Relaxed structures from a DFT study of Sc(MeCp)2 adsorbed on Sc/Si-terminated ScSi(010) (axes c < a < b)

They can include metastable forms and reference structures, such as a clean host or a free molecule. Learned potentials proposed many of the starting structures, and made any amorphous part.

A slab (C12H14Sc45Si44), relaxed in rev-vdW-DF2 with the first 44 atoms held:
115
Lattice="13.552 0 0 -4.034 11.804 0 0 0 27.5" pbc="T T F"
Sc 0.741 0.536 6
Sc 8.998 1.61 6
Sc 3.703 2.683 6
Sc 11.96 3.756 6
Sc 6.666 4.829 6
Sc 1.371 5.902 6
Sc 9.628 6.975 6
Sc 4.334 8.048 6
Sc -0.961 9.121 6
Sc 7.296 10.194 6
Sc 2.001 11.267 6
Si 3.388 0 6.562
Si 11.645 1.073 6.562
Si 6.35 2.146 6.562
Si 1.056 3.219 6.562
Si 9.313 4.292 6.562
Si 4.018 5.365 6.562
Si -1.276 6.439 6.562
Si 6.981 7.512 6.562
Si 1.686 8.585 6.562
Si 9.943 9.658 6.562
Si 4.649 10.731 6.562
Si 10.164 0 8.182
Si 4.869 1.073 8.182
Si -0.425 2.146 8.182
Si 7.832 3.219 8.182
Si 2.537 4.292 8.182
Si 10.794 5.365 8.182
Si 5.5 6.439 8.182
Si 0.205 7.512 8.182
Si 8.462 8.585 8.182
Si 3.167 9.658 8.182
Si -2.127 10.731 8.182
Sc 7.517 0.536 8.744
Sc 2.222 1.61 8.744
Sc 10.479 2.683 8.744
Sc 5.184 3.756 8.744
Sc -0.11 4.829 8.744
Sc 8.147 5.902 8.744
Sc 2.852 6.975 8.744
Sc -2.442 8.048 8.744
Sc 5.815 9.121 8.744
Sc 0.52 10.194 8.744
Sc 8.777 11.267 8.744
Sc 4.874 1.076 10.944
Sc -0.424 2.142 10.947
Sc 7.829 3.218 10.941
Sc 2.542 4.295 10.941
Sc 10.788 5.363 10.926
Sc 5.499 6.438 10.941
Sc 0.21 7.513 10.926
Sc 8.456 8.582 10.941
Sc 3.169 9.659 10.941
Sc -2.13 10.735 10.948
Sc 6.124 11.8 10.944
Si 7.516 0.536 11.499
Si 2.227 1.611 11.517
Si 10.474 2.676 11.489
Si 5.179 3.752 11.497
Si -0.108 4.831 11.485
Si 8.146 5.903 11.496
Si 2.852 6.973 11.496
Si -2.446 8.046 11.485
Si 5.819 9.125 11.497
Si 0.523 10.201 11.489
Si 8.771 11.265 11.515
Si 0.74 0.536 13.141
Si 11.942 3.778 13.082
Si -0.944 9.099 13.083
Si 9.005 1.61 13.175
Si 3.709 2.683 13.18
Si 6.665 4.829 13.168
Si 1.37 5.893 13.167
Si 9.629 6.982 13.167
Si 4.333 8.047 13.168
Si 7.289 10.193 13.179
Si 1.993 11.267 13.176
Sc -1.277 6.438 13.549
Sc 11.672 1.081 13.647
Sc 6.353 2.146 13.573
Sc 1.04 3.198 13.634
Sc 9.317 4.298 13.561
Sc 4.018 5.366 13.571
Sc 6.98 7.511 13.57
Sc 1.681 8.578 13.561
Sc 9.958 9.678 13.632
Sc 4.645 10.73 13.572
Sc -0.676 11.795 13.65
H -0.058 3.82 15.405
H -2.497 9.052 15.4
H 11.409 2.281 15.475
H -0.418 10.598 15.485
Sc 0.735 0.533 15.927
C -0.016 2.844 15.944
C -2.546 10.026 15.941
C 12.351 1.981 15.986
C -1.362 10.891 15.993
H 2.713 3.307 16.823
H 8.271 9.559 16.803
C 0.672 2.699 17.197
C -3.242 10.166 17.189
C 12.366 1.33 17.262
C -1.387 11.538 17.272
H 3.392 0.439 17.639
H 11.618 0.625 17.622
C 1.922 3.426 17.584
C 9.059 9.435 17.567
H 1.734 4.509 17.682
H 9.247 8.352 17.657
C -0.064 1.793 17.987
C -2.512 11.071 17.988
H 2.316 3.064 18.544
H 8.661 9.791 18.528
H 0.214 1.482 18.991
H -2.797 11.377 18.991

A slab (C12H14Sc45Si44), relaxed in rev-vdW-DF2 with the first 44 atoms held:
115
Lattice="13.552 0 0 -4.034 11.804 0 0 0 27.5" pbc="T T F"
Sc 0.741 0.536 6
Sc 8.998 1.61 6
Sc 3.703 2.683 6
Sc 11.96 3.756 6
Sc 6.666 4.829 6
Sc 1.371 5.902 6
Sc 9.628 6.975 6
Sc 4.334 8.048 6
Sc -0.961 9.121 6
Sc 7.296 10.194 6
Sc 2.001 11.267 6
Si 3.388 0 6.562
Si 11.645 1.073 6.562
Si 6.35 2.146 6.562
Si 1.056 3.219 6.562
Si 9.313 4.292 6.562
Si 4.018 5.365 6.562
Si -1.276 6.439 6.562
Si 6.981 7.512 6.562
Si 1.686 8.585 6.562
Si 9.943 9.658 6.562
Si 4.649 10.731 6.562
Si 10.164 0 8.182
Si 4.869 1.073 8.182
Si -0.425 2.146 8.182
Si 7.832 3.219 8.182
Si 2.537 4.292 8.182
Si 10.794 5.365 8.182
Si 5.5 6.439 8.182
Si 0.205 7.512 8.182
Si 8.462 8.585 8.182
Si 3.167 9.658 8.182
Si -2.127 10.731 8.182
Sc 7.517 0.536 8.744
Sc 2.222 1.61 8.744
Sc 10.479 2.683 8.744
Sc 5.184 3.756 8.744
Sc -0.11 4.829 8.744
Sc 8.147 5.902 8.744
Sc 2.852 6.975 8.744
Sc -2.442 8.048 8.744
Sc 5.815 9.121 8.744
Sc 0.52 10.194 8.744
Sc 8.777 11.267 8.744
Sc 10.166 0.001 10.941
Sc 4.867 1.077 10.948
Sc -0.431 2.142 10.944
Sc 7.837 3.223 10.944
Sc 2.539 4.288 10.948
Sc 10.792 5.364 10.941
Sc 5.504 6.441 10.941
Sc 0.199 7.509 10.926
Sc 8.462 8.585 10.941
Sc 3.173 9.659 10.927
Sc -2.133 10.728 10.942
Si 7.52 0.543 11.489
Si 2.217 1.607 11.515
Si 10.479 2.682 11.499
Si 5.189 3.757 11.517
Si -0.115 4.822 11.488
Si 8.142 5.898 11.497
Si 2.855 6.977 11.486
Si -2.443 8.049 11.496
Si 5.814 9.12 11.497
Si 0.516 10.192 11.485
Si 8.781 11.27 11.497
Si 3.702 2.681 13.145
Si 1.353 5.923 13.083
Si 2.018 11.245 13.081
Si 0.734 0.535 13.177
Si 8.99 1.609 13.175
Si 11.968 3.756 13.175
Si 6.672 4.83 13.178
Si 9.628 6.976 13.168
Si 4.332 8.039 13.168
Si -0.962 9.129 13.165
Si 7.296 10.193 13.168
Sc 1.685 8.585 13.55
Sc 3.401 0.021 13.637
Sc 11.642 1.073 13.573
Sc 1.083 3.227 13.644
Sc 9.316 4.293 13.572
Sc 4.004 5.342 13.632
Sc -1.272 6.445 13.561
Sc 6.981 7.512 13.57
Sc 9.943 9.658 13.572
Sc 4.643 10.724 13.561
Sc 6.32 2.139 13.651
H 6.578 0.923 15.445
H 2.903 5.955 15.397
H 0.467 11.199 15.389
H 0.821 4.408 15.481
C 4.457 0.37 15.932
Sc 3.71 2.655 15.945
C 2.948 4.982 15.939
C 5.643 1.235 15.966
C 1.766 4.116 15.989
H 5.698 5.408 16.819
C 3.818 0.495 17.212
C 3.643 4.838 17.185
C 5.665 1.842 17.27
C 1.788 3.465 17.265
H -1.114 11.765 17.521
H 6.434 2.525 17.633
H 1.041 2.764 17.632
C 4.898 5.563 17.564
H 4.721 6.651 17.62
C 4.585 1.348 18.038
C 2.918 3.926 17.979
H 5.273 5.23 18.542
H 3.202 3.619 18.98
C 4.384 1.545 19.508
H 3.321 1.541 19.789
H 4.842 2.477 19.87
H 4.866 0.715 20.051
